Relaxed surfaces of In5N4 (R3m)

Miller indices refer to the conventional cell with roughly a = 3.5 Å, c = 83.2 Å. A slab's termination, or an adsorbate's site, needn't be the most stable one. Unless it was free, the lattice is the bulk crystal's, which may come from another functional.

A (0001) slab (20 In and 16 N atoms), relaxed in r2SCAN+rVV10 with the first 24 atoms held:
36
Lattice="3.5442 0 0 0 6.1388 0 0 0 40.046" pbc="T T F"
N 1.772 1.023 12.181
N 0 4.093 12.181
In 0 0 12.894
In 1.772 3.069 12.894
N 0 0 15.047
N 1.772 3.069 15.047
In 1.772 1.023 15.747
In 0 4.093 15.747
N 1.772 1.023 17.906
N 0 4.093 17.906
In 0 0 18.597
In 1.772 3.069 18.597
N 0 0 20.762
N 1.772 3.069 20.762
In 1.772 1.023 21.445
In 0 4.093 21.445
N 1.772 1.023 23.615
N 0 4.093 23.615
In 0 0 24.29
In 1.772 3.069 24.29
N 0 0 26.466
N 1.772 3.069 26.466
In 1.772 1.023 27.132
In 0 4.093 27.132
In 0 0 7.134
In 1.772 3.069 7.134
N 0 -0.001 9.335
N 1.772 3.069 9.335
In 1.772 1.023 10.025
In 0 4.092 10.025
N 1.772 1.026 29.306
N 0 4.095 29.306
In 0 0.004 30.044
In 1.772 3.073 30.044
In 0 2.057 32.647
In 1.772 5.126 32.647

A (01-15) slab (40 In and 32 N atoms), relaxed in r2SCAN+rVV10 with the first 29 atoms held:
72
Lattice="3.5442 0 0 1.7721 28.2722 0 0 0 28.0163" pbc="T T F"
N 3.544 9.089 11.613
In 1.772 3.974 11.712
In 3.544 21.361 11.79
N 1.772 6.092 12.102
In 3.544 12.569 12.253
In 3.544 24.182 12.309
N 3.544 14.703 12.646
In 1.772 9.584 12.744
N 1.772 11.712 13.136
In 1.772 0.793 13.207
In 3.544 18.162 13.282
N 1.772 2.903 13.596
N 3.544 20.311 13.677
In 1.772 26.062 13.695
In 1.772 15.182 13.774
N 1.772 28.164 14.082
In 1.772 6.41 14.241
N 1.772 17.323 14.168
N 1.772 8.534 14.632
In 3.544 3.419 14.731
In 1.772 20.806 14.809
N 3.544 5.536 15.12
In 1.772 12.014 15.272
In 1.772 23.627 15.328
N 1.772 14.148 15.665
In 3.544 9.028 15.763
In 3.544 0.237 16.226
N 3.544 11.157 16.155
In 1.772 17.607 16.301
In 1.772 1.84 7.558
N 1.772 3.88 7.636
In 1.772 26.826 7.897
N 3.544 0.798 8.098
In 1.772 7.575 8.501
In 3.544 4.434 8.626
N 1.772 9.612 8.618
N 3.544 6.554 9.076
In 1.772 22.923 9.415
In 1.772 13.253 9.492
In 3.544 10.114 9.636
N 1.772 15.298 9.644
N 3.544 12.239 10.069
In 3.544 1.298 10.281
In 1.772 18.836 10.42
In 3.544 26.532 10.489
N 3.544 3.429 10.618
N 1.772 20.933 10.603
In 3.544 15.747 10.687
N 1.772 0.383 11.095
N 3.544 17.902 11.088
In 3.544 6.963 11.265
N 3.544 2.339 16.631
N 1.772 19.747 16.684
In 3.544 14.652 16.754
N 3.544 27.729 17.042
N 3.544 16.768 17.149
In 3.544 25.715 17.227
In 3.544 5.813 17.336
In 1.772 3.05 17.558
N 3.544 7.944 17.678
In 3.544 20.247 17.838
N 1.772 5.003 18.134
In 3.544 23.114 18.059
In 3.544 11.465 18.368
In 1.772 8.695 18.575
N 3.544 13.608 18.702
N 1.772 10.649 19.156
In 3.544 17.124 19.324
In 1.772 14.367 19.598
N 3.544 19.262 19.73
N 1.772 16.34 20.169
In 1.772 19.385 21.033

A (01-15) slab (60 In and 48 N atoms), relaxed in r2SCAN+rVV10 with the first 29 atoms held:
108
Lattice="3.5442 0 0 1.7721 28.2722 0 0 0 34.0538" pbc="T T F"
N 1.772 8.534 14.632
In 3.544 3.419 14.731
In 1.772 20.806 14.809
N 3.544 5.536 15.12
In 1.772 12.014 15.272
In 1.772 23.627 15.328
N 1.772 14.148 15.665
In 3.544 9.028 15.763
In 3.544 0.237 16.226
N 3.544 11.157 16.155
In 1.772 17.607 16.301
N 3.544 2.348 16.614
N 1.772 19.755 16.696
In 3.544 25.506 16.714
In 3.544 14.627 16.793
N 3.544 27.609 17.101
N 3.544 16.767 17.187
In 3.544 5.855 17.26
In 1.772 2.864 17.75
N 3.544 7.978 17.65
In 3.544 20.25 17.828
N 1.772 4.981 18.139
In 3.544 11.459 18.291
In 3.544 23.071 18.347
N 3.544 13.593 18.683
In 1.772 8.473 18.782
N 1.772 10.602 19.173
In 3.544 27.954 19.245
In 3.544 17.051 19.32
In 1.772 1.95 7.503
N 1.772 3.986 7.611
In 1.772 26.95 7.7
N 3.544 0.904 8.034
In 1.772 7.63 8.518
In 3.544 4.503 8.618
N 1.772 9.667 8.627
N 3.544 6.609 9.093
In 1.772 22.839 9.307
In 1.772 13.292 9.536
In 3.544 10.158 9.648
N 1.772 15.339 9.649
N 3.544 12.276 10.109
In 3.544 1.331 10.23
In 3.544 26.628 10.224
N 3.544 3.452 10.59
In 1.772 18.967 10.551
In 3.544 15.818 10.669
N 1.772 21.05 10.733
N 1.772 0.409 11.056
N 3.544 17.967 11.122
In 3.544 6.964 11.281
N 3.544 9.099 11.613
In 1.772 3.942 11.702
In 3.544 21.567 11.915
In 3.544 24.402 12.027
N 1.772 6.073 12.111
In 3.544 12.602 12.296
N 3.544 14.749 12.627
In 1.772 9.579 12.726
N 1.772 11.721 13.129
In 1.772 0.767 13.182
In 3.544 18.174 13.324
N 1.772 2.884 13.61
N 3.544 20.317 13.68
In 1.772 26.058 13.651
In 1.772 15.177 13.759
N 1.772 28.146 14.081
N 1.772 17.326 14.156
In 1.772 6.408 14.25
N 1.772 1.794 19.627
N 3.544 19.193 19.703
In 1.772 14.075 19.799
In 1.772 24.936 19.916
N 1.772 27.056 20.093
N 1.772 16.201 20.165
In 1.772 5.296 20.293
In 3.544 2.349 20.725
N 1.772 7.431 20.676
In 1.772 19.791 20.827
N 3.544 4.451 21.163
In 1.772 10.884 21.322
In 1.772 22.57 21.518
N 1.772 13.021 21.687
In 3.544 7.957 21.773
N 3.544 10.072 22.219
In 1.772 16.573 22.281
In 1.772 27.355 22.303
N 3.544 1.216 22.611
N 1.772 18.697 22.712
In 3.544 13.555 22.755
N 3.544 15.679 23.099
N 3.544 26.604 23.118
In 3.544 4.725 23.385
In 3.544 24.59 23.364
In 1.772 1.939 23.537
N 3.544 6.865 23.699
In 3.544 19.18 23.886
N 1.772 3.886 24.144
In 3.544 22.023 24.273
In 3.544 10.404 24.428
In 1.772 7.632 24.587
N 3.544 12.564 24.746
N 1.772 9.58 25.203
In 3.544 16.024 25.232
In 1.772 13.317 25.649
N 3.544 18.13 25.756
N 1.772 15.324 26.18
In 1.772 17.955 27.055

A (10-11) slab (40 In and 32 N atoms), relaxed in r2SCAN+rVV10 with the first 36 atoms held:
72
Lattice="3.5442 0 0 -1.7721 27.8243 0 0 0 25.3787" pbc="T T F"
N 0 22.218 10.237
In 0 20.035 10.318
N 0 16.52 10.447
In 0 14.352 10.527
In 0 8.658 10.736
N 0 10.815 10.657
In 0 2.95 10.946
N 0 5.094 10.867
In 1.772 25.813 11.129
In 1.772 22.947 11.234
In 1.772 17.232 11.445
N 1.772 19.407 11.365
N 1.772 13.707 11.574
In 1.772 11.544 11.654
N 1.772 7.995 11.784
In 1.772 5.844 11.864
N 1.772 2.26 11.995
In 1.772 0.124 12.074
N 1.772 22.33 13.305
In 1.772 20.147 13.385
N 1.772 16.633 13.514
In 1.772 14.465 13.594
N 1.772 10.928 13.724
In 1.772 8.771 13.804
N 1.772 5.207 13.935
In 1.772 3.063 14.014
In 0 25.925 14.196
In 0 23.059 14.302
N 0 19.52 14.432
In 0 17.345 14.512
N 0 13.82 14.642
In 0 11.657 14.721
In 0 5.957 14.931
N 0 8.108 14.852
In 0 0.237 15.141
N 0 2.373 15.063
N 1.772 22.13 7.242
N 1.772 16.415 7.383
In 1.772 20.107 7.496
N 1.772 10.72 7.594
In 1.772 14.396 7.676
N 1.772 5.018 7.815
In 1.772 8.705 7.887
In 1.772 3.007 8.071
In 0 22.861 8.095
In 0 25.692 8.167
In 0 17.086 8.296
N 0 19.247 8.27
In 0 11.396 8.51
N 0 13.551 8.477
In 0 5.706 8.723
N 0 7.849 8.688
In 1.772 27.814 8.808
N 0 2.114 8.887
N 0 22.52 16.416
In 0 20.33 16.522
N 0 16.73 16.624
In 0 14.568 16.744
N 0 10.983 16.825
N 0 5.219 17.014
In 0 8.828 16.96
In 1.772 23.489 17.148
In 0 3.058 17.181
In 1.772 17.666 17.324
In 1.772 11.908 17.543
N 1.772 19.706 17.466
In 1.772 26.323 17.545
In 1.772 6.143 17.745
N 1.772 13.941 17.691
N 1.772 8.176 17.891
N 1.772 2.442 18.108
In 1.772 0.501 18.737

A (11-29) slab (60 In and 48 N atoms), relaxed in r2SCAN+rVV10 with the first 49 atoms held:
108
Lattice="6.1388 0 0 -1.0231 28.3092 0 0 0 27.3318" pbc="T T F"
N 4.093 21.763 11.329
N 3.069 13.028 11.463
In 0 22.443 11.459
N 4.093 4.267 11.592
In 1.023 13.699 11.591
In 0 4.968 11.726
N 1.023 15.831 11.999
In 0 25.26 11.997
N 0 7.082 12.13
In 3.069 16.493 12.126
In 4.093 7.77 12.262
In 2.046 27.322 12.392
N 3.069 18.631 12.534
N 4.093 9.891 12.667
In 1.023 19.285 12.659
N 3.069 1.112 12.793
In 0 10.57 12.797
In 1.023 1.827 12.93
N 1.023 21.43 13.07
N 0 12.695 13.204
In 3.069 22.11 13.199
N 1.023 3.935 13.333
In 4.093 13.366 13.332
In 3.069 4.635 13.467
N 4.093 15.498 13.739
In 3.069 24.927 13.738
N 3.069 6.749 13.871
In 0 16.16 13.866
In 1.023 7.437 14.003
In 5.116 26.989 14.132
N 0 18.298 14.275
N 1.023 9.558 14.408
In 4.093 18.952 14.4
N 0 0.779 14.534
In 3.069 10.237 14.538
In 4.093 1.494 14.67
N 4.093 21.097 14.81
N 3.069 12.363 14.944
In 0 21.777 14.94
N 4.093 3.602 15.073
In 1.023 13.034 15.073
In 0 4.302 15.207
N 1.023 15.165 15.48
In 0 24.594 15.479
N 0 6.416 15.612
In 3.069 15.828 15.607
In 4.093 7.104 15.743
In 2.046 26.656 15.873
N 3.069 17.966 16.016
N -0.05 1.76 7.659
In 4.897 27.996 7.753
In 4.267 2.692 7.997
N 4.067 4.746 8.113
In 5.926 5.607 8.472
N 0.007 7.65 8.64
In -0.338 25.34 8.728
In 4.274 8.48 9.004
N 4.071 10.525 9.174
In 1.927 27.694 9.232
N 3.021 1.615 9.373
In 1.013 2.351 9.431
In -0.18 11.32 9.537
N 0.027 13.364 9.725
N 1.013 4.491 9.841
In 3.033 5.227 9.926
In 4.265 14.138 10.071
N 4.062 16.189 10.252
In 3.056 23.515 10.272
N 3.061 7.352 10.372
In 1.039 8.073 10.467
In -0.161 16.928 10.597
N 0.039 18.992 10.772
In 4.736 27.572 10.849
N 1.03 10.195 10.907
In 3.055 10.904 11.017
N -0.031 1.408 11.121
In 4.248 19.678 11.115
In 4.078 2.15 11.212
In 1.039 18.638 16.126
N 3.08 0.385 16.191
In 1.227 1.304 16.216
N 4.096 9.218 16.155
In -0.013 9.892 16.317
N 1.03 20.786 16.523
N -0.004 12.015 16.689
In 3.053 21.568 16.67
N 1.002 3.263 16.798
In 2.896 4.133 16.777
In 4.111 12.705 16.853
In 3.465 24.391 16.903
N 4.112 14.834 17.228
In 1.196 6.931 17.319
N 3.103 6.095 17.353
In -0.005 15.546 17.402
N 0.023 17.69 17.797
N 0.991 8.891 17.913
In 2.894 9.734 17.857
In 4.098 18.336 17.923
N 4.058 20.489 18.251
N 3.101 11.699 18.442
In 1.2 12.545 18.383
In -0.027 20.869 18.398
In 2.896 15.349 18.924
N 0.997 14.507 18.973
N 3.137 17.303 19.523
In 1.281 18.221 19.511
N 1.136 20.233 19.982
In 3.025 21.242 20.127

A (0001) slab (10 In and 8 N atoms), relaxed in r2SCAN+rVV10 with the first 12 atoms held:
18
Lattice="3.5442 0 0 -1.7721 3.0694 0 0 0 39.2775" pbc="T T F"
N 0 2.046 11.407
In 0 0 12.135
N 0 0 14.281
In 0 2.046 14.994
N 0 2.046 17.146
In 0 0 17.847
N 0 0 20.006
In 0 2.046 20.697
N 0 2.046 22.861
In 0 0 23.545
N 0 0 25.714
In 0 2.046 26.389
In 0 0 6.807
In 0 2.046 9.245
N 0 2.046 28.568
In 0 0 29.234
N 0 0 31.447
In 0 2.046 32.112

A (01-12) slab (40 In and 32 N atoms), relaxed in r2SCAN+rVV10 with the first 30 atoms held:
72
Lattice="3.5442 0 0 0 27.8807 0 0 0 26.2201" pbc="T T F"
N 1.772 10.343 10.809
In 0 27.441 11.041
In 1.772 13.872 11.069
N 0 1.692 11.198
N 1.772 16.036 11.228
In 0 5.269 11.461
In 1.772 19.543 11.486
N 0 7.416 11.619
N 1.772 21.722 11.646
In 0 10.957 11.88
N 0 13.116 12.039
In 0 16.634 12.298
N 0 18.805 12.457
In 0 22.337 12.717
In 0 25.197 12.928
In 0 2.268 13.292
N 0 4.408 13.45
In 0 7.965 13.711
N 0 10.118 13.87
In 0 13.647 14.13
In 1.772 27.216 14.102
N 1.772 1.467 14.259
N 0 15.811 14.289
In 1.772 5.044 14.522
In 0 19.318 14.547
N 1.772 7.191 14.68
N 0 21.497 14.707
In 1.772 10.732 14.941
N 1.772 12.89 15.1
In 1.772 16.409 15.359
N 0 4.83 7.387
In 0 2.8 7.469
In 1.772 27.555 7.637
N 0 10.561 7.764
In 0 8.528 7.87
N 1.772 1.821 8.143
N 0 16.271 8.177
In 1.772 5.45 8.34
In 0 14.235 8.253
N 1.772 7.587 8.565
In 1.772 11.151 8.735
In 0 19.967 8.712
N 0 22.002 8.68
N 1.772 13.295 8.942
In 1.772 16.85 9.153
N 1.772 19.001 9.358
In 1.772 22.646 9.612
In 1.772 25.491 9.751
In 1.772 2.492 10.263
N 1.772 4.633 10.413
In 1.772 8.2 10.7
N 1.772 18.583 15.51
In 1.772 22.212 15.692
In 1.772 25.048 16.116
In 1.772 1.902 16.439
N 1.772 4.073 16.51
In 1.772 7.67 16.856
N 1.772 9.826 16.956
N 0 1.185 17.284
In 0 4.91 17.336
In 1.772 13.416 17.276
N 1.772 15.573 17.391
In 0 27.047 17.583
N 0 6.914 17.703
In 1.772 19.221 17.663
N 1.772 21.385 17.722
In 0 10.675 17.764
N 0 12.675 18.136
In 0 16.464 18.163
N 0 18.467 18.52
In 0 22.353 18.496
In 0 25.041 19.625

A (11-23) slab (60 In and 48 N atoms), relaxed in r2SCAN+rVV10 with the first 39 atoms held:
108
Lattice="6.1388 0 0 -1.0231 27.8619 0 0 0 24.8176" pbc="T T F"
In 3.069 25.552 10.574
In 5.116 27.648 10.707
N 0 1.919 10.843
In 4.093 2.645 10.889
N 4.093 4.787 11.026
In 0 5.498 11.071
N 0 7.647 11.208
In 4.093 8.346 11.253
N 4.093 10.5 11.39
In 0 11.19 11.434
N 0 13.35 11.572
In 4.093 14.032 11.615
N 4.093 16.197 11.753
In 0 16.871 11.796
N 0 19.043 11.934
In 4.093 19.707 11.977
N 4.093 21.887 12.116
In 0 22.577 12.16
In 0 25.44 12.342
In 2.046 27.535 12.476
N 3.069 1.806 12.612
In 1.023 2.533 12.658
N 1.023 4.674 12.794
In 3.069 5.385 12.84
N 3.069 7.534 12.977
In 1.023 8.233 13.021
N 1.023 10.387 13.158
In 3.069 11.077 13.202
N 3.069 13.237 13.34
In 1.023 13.919 13.384
N 1.023 16.085 13.522
In 3.069 16.758 13.564
N 3.069 18.93 13.703
In 1.023 19.594 13.745
N 1.023 21.774 13.884
In 3.069 22.465 13.928
In 3.069 25.327 14.111
In 5.116 27.422 14.244
N 0 1.694 14.38
In 4.943 27.845 7.109
N 0.023 2.055 7.308
N 4.072 4.996 7.479
In 4.316 2.961 7.568
In -0.164 5.808 7.746
N 0.033 7.852 7.658
N 4.065 10.709 7.833
In 4.271 8.663 7.917
N 0.031 13.571 8.012
In -0.176 11.522 8.094
N 4.063 16.425 8.192
In 4.269 14.375 8.277
N 0.046 19.277 8.37
In -0.176 17.227 8.457
N 4.119 22.169 8.631
In 0.215 25.875 8.62
In 2.366 27.741 8.621
In 4.309 20.114 8.662
In -0.183 23.106 8.88
N 3.091 1.98 9.063
In 1.059 2.682 9.052
N 1.028 4.843 9.254
In 3.048 5.584 9.262
N 3.065 7.732 9.43
In 1.04 8.449 9.446
N 1.029 10.597 9.609
In 3.058 11.297 9.625
N 3.065 13.448 9.788
In 1.036 14.147 9.807
N 1.032 16.303 9.968
In 3.06 17.003 9.986
N 3.068 19.171 10.14
In 1.036 19.856 10.168
N 1.019 22.035 10.319
In 3.053 22.716 10.383
In 4.095 2.375 14.476
N 4.092 4.525 14.565
In -0.019 5.24 14.647
N -0.004 7.391 14.752
In 4.107 8.1 14.828
N 4.097 10.252 14.935
In -0.014 10.955 15.011
N -0.004 13.109 15.12
In 4.109 13.813 15.194
N 4.1 15.972 15.307
In -0.013 16.677 15.382
N 0.009 18.844 15.504
In 4.122 19.55 15.556
N 4.101 21.721 15.666
In -0.024 22.47 15.695
In 0.285 25.329 15.781
In 1.22 2.395 16.012
N 3.104 1.558 16.168
In 2.891 5.264 16.191
N 0.994 4.41 16.338
In 1.199 8.126 16.372
N 3.096 7.281 16.526
In 2.247 27.389 16.468
In 2.893 10.984 16.554
N 0.994 10.145 16.712
In 1.206 13.844 16.733
N 3.102 13.003 16.895
In 2.88 16.723 16.91
N 0.996 15.863 17.076
In 1.259 19.662 17.063
N 3.109 18.741 17.248
In 2.899 22.701 17.229
N 1.075 21.693 17.341
In 4.003 25.374 17.528

A (11-26) slab (60 In and 48 N atoms), relaxed in r2SCAN+rVV10 with the first 45 atoms held:
108
Lattice="6.1388 0 0 2.0463 28.0305 0 0 0 26.0171" pbc="T T F"
N 6.139 1.683 10.956
In 4.093 2.405 11.048
N 7.162 16.1 11.007
In 3.069 16.769 11.093
N 4.093 4.534 11.319
In 6.139 5.241 11.41
N 3.069 18.929 11.368
In 7.162 19.588 11.452
N 6.139 7.376 11.682
N 7.162 21.755 11.728
In 4.093 8.071 11.77
In 3.069 22.442 11.816
N 4.093 10.213 12.043
In 6.139 10.899 12.131
In 3.069 25.287 12.178
N 6.139 13.046 12.404
In 5.116 27.369 12.444
In 4.093 13.723 12.491
N 3.069 1.459 12.714
In 1.023 2.181 12.806
N 4.093 15.876 12.765
In 6.139 16.545 12.85
N 1.023 4.31 13.077
N 6.139 18.704 13.126
In 3.069 5.017 13.167
In 4.093 19.364 13.21
N 3.069 7.152 13.44
In 1.023 7.847 13.528
N 4.093 21.531 13.486
In 6.139 22.218 13.573
N 1.023 9.989 13.801
In 3.069 10.675 13.889
In 6.139 25.063 13.936
N 3.069 12.822 14.162
In 1.023 13.499 14.249
In 2.046 27.145 14.202
N 6.139 1.235 14.472
N 7.162 15.652 14.523
In 4.093 1.957 14.564
In 3.069 16.321 14.608
N 4.093 4.086 14.835
In 6.139 4.793 14.925
N 3.069 18.48 14.884
In 7.162 19.14 14.968
N 6.139 6.928 15.198
In 8.058 27.88 7.366
N 6.113 1.944 7.482
In 4.303 2.889 7.761
N 4.068 4.932 7.792
In 5.951 5.766 8.102
N 6.164 7.81 8.148
In 3.198 25.273 8.448
In 4.267 8.611 8.463
N 4.062 10.658 8.508
In 5.043 27.762 8.718
In 5.963 11.447 8.821
N 6.169 13.497 8.866
N 3.062 1.862 9.194
In 1.035 2.595 9.212
In 4.266 14.28 9.181
N 4.056 16.33 9.244
N 1.022 4.727 9.546
In 5.959 17.113 9.547
In 3.05 5.439 9.603
N 6.179 19.165 9.6
N 3.066 7.573 9.91
In 4.295 19.968 9.94
In 1.038 8.285 9.971
N 4.123 22.036 10.01
N 1.027 10.419 10.27
In 3.055 11.123 10.336
In 5.986 22.914 10.348
In 6.443 25.701 10.369
In 2.447 27.651 10.537
N 3.061 13.26 10.632
In 1.032 13.958 10.697
N 7.145 21.314 15.212
In 4.105 7.608 15.324
In 3.031 22.069 15.279
N 4.095 9.747 15.568
In 6.124 10.442 15.686
In 3.38 24.938 15.707
N 6.136 12.583 15.93
In 4.111 13.284 16.049
In 1.222 1.856 16.133
N 3.111 1.021 16.206
N 4.1 15.429 16.295
In 6.121 16.145 16.418
In 2.893 4.697 16.51
In 5.376 27.02 16.465
N 0.99 3.849 16.575
N 6.14 18.297 16.673
In 4.113 19.019 16.769
In 1.202 7.54 16.871
N 3.1 6.689 16.972
N 4.053 21.184 16.969
In 6.068 21.872 17.08
In 2.89 10.38 17.23
In 6.902 24.637 17.16
N 0.992 9.531 17.336
In 1.208 13.226 17.584
N 3.101 12.371 17.695
In 2.877 16.094 17.937
N 7.135 15.217 18.049
In 7.397 19.023 18.293
N 3.104 18.083 18.397
In 2.837 22.154 18.565
N 7.184 21.026 18.66

A (10-14) slab (40 In and 32 N atoms), relaxed in r2SCAN+rVV10 with the first 28 atoms held:
72
Lattice="3.5442 0 0 0 28.1051 0 0 0 27.6871" pbc="T T F"
In 1.772 27.669 11.407
N 0 19.102 11.634
N 1.772 10.484 11.868
In 0 16.948 11.951
In 1.772 8.348 12.183
N 0 13.458 12.465
N 1.772 4.82 12.702
In 0 11.317 12.78
In 1.772 2.697 13.014
N 0 22.219 13.243
N 0 7.804 13.297
In 0 5.674 13.61
In 0 20.058 13.561
In 1.772 25.89 13.737
N 0 2.126 14.132
N 0 16.579 14.074
In 1.772 23.053 14.155
In 0 0.011 14.444
In 0 14.432 14.39
N 1.772 19.549 14.671
N 0 10.931 14.905
In 1.772 17.395 14.988
In 0 8.795 15.219
N 1.772 13.905 15.501
N 0 5.267 15.738
In 1.772 11.764 15.816
In 0 3.144 16.051
N 1.772 22.666 16.28
N 0 21.472 7.268
In 0 19.408 7.658
N 0 15.784 8.026
In 1.772 22.087 8.15
In 0 13.807 8.558
N 1.772 18.726 8.598
N 0 10.093 8.846
In 1.772 16.557 8.853
In 0 8.122 9.355
N 1.772 13.024 9.424
N 0 4.415 9.676
In 1.772 10.877 9.673
In 0 2.445 10.149
N 1.772 7.333 10.228
N 1.772 21.861 10.294
In 1.772 5.205 10.501
In 0 25.566 10.462
In 1.772 19.695 10.595
N 1.772 16.158 11.041
N 1.772 1.654 11.058
In 0 22.771 11.148
In 1.772 14.025 11.397
N 1.772 8.259 16.318
In 1.772 6.127 16.603
In 1.772 20.525 16.671
In 0 23.704 16.917
In 0 26.539 16.985
N 1.772 2.594 17.137
N 1.772 16.999 17.151
In 1.772 14.867 17.51
N 0 20.029 17.687
In 0 17.986 17.771
In 1.772 0.581 17.851
N 1.772 11.34 17.978
In 1.772 9.214 18.335
N 0 14.364 18.528
In 0 12.326 18.603
N 1.772 5.672 18.772
In 1.772 3.556 19.184
N 0 8.696 19.343
In 0 6.66 19.4
N 0 2.953 20.113
In 1.772 26.514 20.185
In 0 0.939 20.568

A (11-20) slab (60 In and 48 N atoms), relaxed in r2SCAN+rVV10 with the first 36 atoms held:
108
Lattice="6.1388 0 0 2.0463 27.8055 0 0 0 23.2006" pbc="T T F"
In 6.139 0.011 10.714
N 6.139 2.149 10.714
In 4.093 2.877 10.714
N 4.093 5.022 10.714
In 6.139 5.735 10.714
N 6.139 7.888 10.714
In 4.093 8.588 10.714
N 4.093 10.747 10.714
In 6.139 11.439 10.714
N 6.139 13.603 10.714
In 4.093 14.286 10.714
N 4.093 16.456 10.714
In 6.139 17.131 10.714
N 6.139 19.308 10.714
In 4.093 19.973 10.714
N 4.093 22.157 10.714
In 6.139 22.849 10.714
In 6.139 25.717 10.714
In 3.069 0.011 12.486
N 3.069 2.149 12.486
In 1.023 2.877 12.486
N 1.023 5.022 12.486
In 3.069 5.735 12.486
N 3.069 7.888 12.486
In 1.023 8.588 12.486
N 1.023 10.747 12.486
In 3.069 11.439 12.486
N 3.069 13.603 12.486
In 7.162 14.286 12.486
N 7.162 16.456 12.486
In 3.069 17.131 12.486
N 3.069 19.308 12.486
In 7.162 19.973 12.486
N 7.162 22.157 12.486
In 3.069 22.849 12.486
In 3.069 25.717 12.486
In 6.198 25.97 6.667
In 0.136 0.009 7.028
N 6.17 13.596 7.149
N 4.063 16.456 7.147
N 6.184 19.319 7.147
N 6.187 2.061 7.173
N 4.081 4.949 7.174
N 6.166 7.848 7.161
N 4.067 10.728 7.152
N 4.142 22.24 7.24
In 4.309 2.918 7.372
In 5.969 5.812 7.368
In 4.273 8.691 7.363
In 5.964 11.558 7.361
In 4.27 14.417 7.362
In 5.959 17.28 7.362
In 4.318 20.192 7.391
In 5.977 23.212 7.413
In 5.167 27.733 8.805
N 3.085 2.067 8.936
In 1.057 2.813 8.894
N 1.033 4.968 8.942
In 3.055 5.699 8.896
N 3.067 7.853 8.931
In 1.04 8.568 8.901
N 1.028 10.724 8.931
In 3.057 11.428 8.901
N 3.065 13.586 8.929
In 7.176 14.288 8.902
N 7.17 16.451 8.927
In 3.059 17.152 8.897
N 3.072 19.325 8.915
In 7.18 20.015 8.898
N 7.162 22.198 8.919
In 3.053 22.899 8.932
In 2.988 25.734 8.918
N 6.155 2.067 14.265
In 4.127 2.813 14.307
N 4.102 4.968 14.259
In 6.125 5.699 14.304
N 6.137 7.853 14.269
In 4.109 8.568 14.299
N 4.098 10.724 14.27
In 6.126 11.428 14.299
N 6.134 13.586 14.271
In 4.107 14.288 14.298
N 4.101 16.451 14.274
In 6.129 17.152 14.303
N 6.142 19.325 14.285
In 4.111 20.015 14.303
N 4.092 22.198 14.282
In 6.123 22.899 14.268
In 6.058 25.734 14.283
In 2.098 27.733 14.396
In 1.239 2.918 15.828
In 2.899 5.812 15.832
In 1.204 8.691 15.837
In 2.895 11.558 15.839
In 1.201 14.417 15.838
In 2.89 17.28 15.839
In 7.388 20.192 15.81
In 2.908 23.212 15.788
N 3.118 2.061 16.027
N 1.012 4.949 16.027
N 3.097 7.848 16.04
N 0.997 10.728 16.048
N 7.211 22.24 15.961
N 3.101 13.596 16.052
N 7.132 16.456 16.053
N 3.115 19.319 16.053
In 3.205 0.009 16.173
In 3.129 25.97 16.533

A (11-23) slab (60 In and 48 N atoms), relaxed in r2SCAN+rVV10 with the first 40 atoms held:
108
Lattice="6.1388 0 0 -1.0231 27.8619 0 0 0 24.8152" pbc="T T F"
In 3.069 25.552 10.438
In 5.116 27.648 10.571
N 0 1.919 10.707
In 4.093 2.645 10.753
N 4.093 4.787 10.89
In 0 5.498 10.935
N 0 7.647 11.072
In 4.093 8.346 11.117
N 4.093 10.5 11.254
In 0 11.19 11.298
N 0 13.35 11.436
In 4.093 14.032 11.479
N 4.093 16.197 11.617
In 0 16.871 11.66
N 0 19.043 11.798
In 4.093 19.707 11.841
N 4.093 21.887 11.98
In 0 22.577 12.024
In 0 25.44 12.206
In 2.046 27.535 12.34
N 3.069 1.806 12.476
In 1.023 2.533 12.522
N 1.023 4.674 12.658
In 3.069 5.385 12.704
N 3.069 7.534 12.841
In 1.023 8.233 12.885
N 1.023 10.387 13.022
In 3.069 11.077 13.066
N 3.069 13.237 13.204
In 1.023 13.919 13.248
N 1.023 16.085 13.386
In 3.069 16.758 13.428
N 3.069 18.93 13.567
In 1.023 19.594 13.609
N 1.023 21.774 13.748
In 3.069 22.465 13.792
In 3.069 25.327 13.975
In 5.116 27.422 14.108
N 0 1.694 14.244
In 4.093 2.42 14.29
N 4.037 5.094 7.295
In 4.286 3.073 7.407
N 5.656 1.519 7.524
N 0.029 7.881 7.529
In -0.174 5.841 7.642
N 4.056 10.694 7.704
In 4.247 8.643 7.796
N 0.029 13.561 7.88
In -0.187 11.512 7.96
In 4.277 14.383 8.147
N 4.069 16.431 8.062
N 0.062 19.295 8.246
In 4.078 0.2 8.321
In -0.181 17.252 8.334
In 4.358 20.196 8.541
N 4.205 22.253 8.525
In 0.615 26.154 8.622
In 0.959 2.499 8.841
In -0.113 23.273 8.752
N 3.036 2.059 8.912
N 0.979 4.741 9.075
In 2.997 5.535 9.133
N 3.048 7.7 9.307
In 1.04 8.459 9.318
N 1.029 10.605 9.477
In 3.057 11.302 9.49
N 3.066 13.453 9.653
In 1.038 14.152 9.669
N 1.036 16.312 9.833
In 3.061 17.027 9.845
N 3.089 19.202 9.988
In 1.054 19.89 10.036
N 1.034 22.067 10.193
In 3.072 22.731 10.245
N 4.103 4.554 14.418
In 0.002 5.216 14.527
N 0.003 7.38 14.614
In 4.111 8.074 14.697
N 4.097 10.238 14.797
In -0.015 10.942 14.877
N -0.003 13.103 14.984
In 4.108 13.803 15.057
N 4.1 15.966 15.171
In -0.01 16.659 15.244
N 0.006 18.828 15.365
In 4.119 19.523 15.416
N 4.114 21.695 15.529
In -0.011 22.459 15.566
In 0.358 25.308 15.663
N 3.1 1.583 15.948
In 1.113 2.285 16.053
In 2.875 5.218 16.053
N 0.998 4.355 16.2
In 1.212 8.108 16.232
In 2.311 27.441 16.307
N 3.098 7.243 16.386
In 2.893 10.972 16.413
N 0.998 10.13 16.575
In 1.207 13.832 16.598
N 3.103 12.994 16.759
In 2.886 16.704 16.78
N 0.997 15.854 16.945
In 1.243 19.613 16.933
N 3.111 18.728 17.12
In 2.903 22.573 17.097
N 1.053 21.65 17.232
In 3.918 25.195 17.426
In -0.767 27.664 17.417
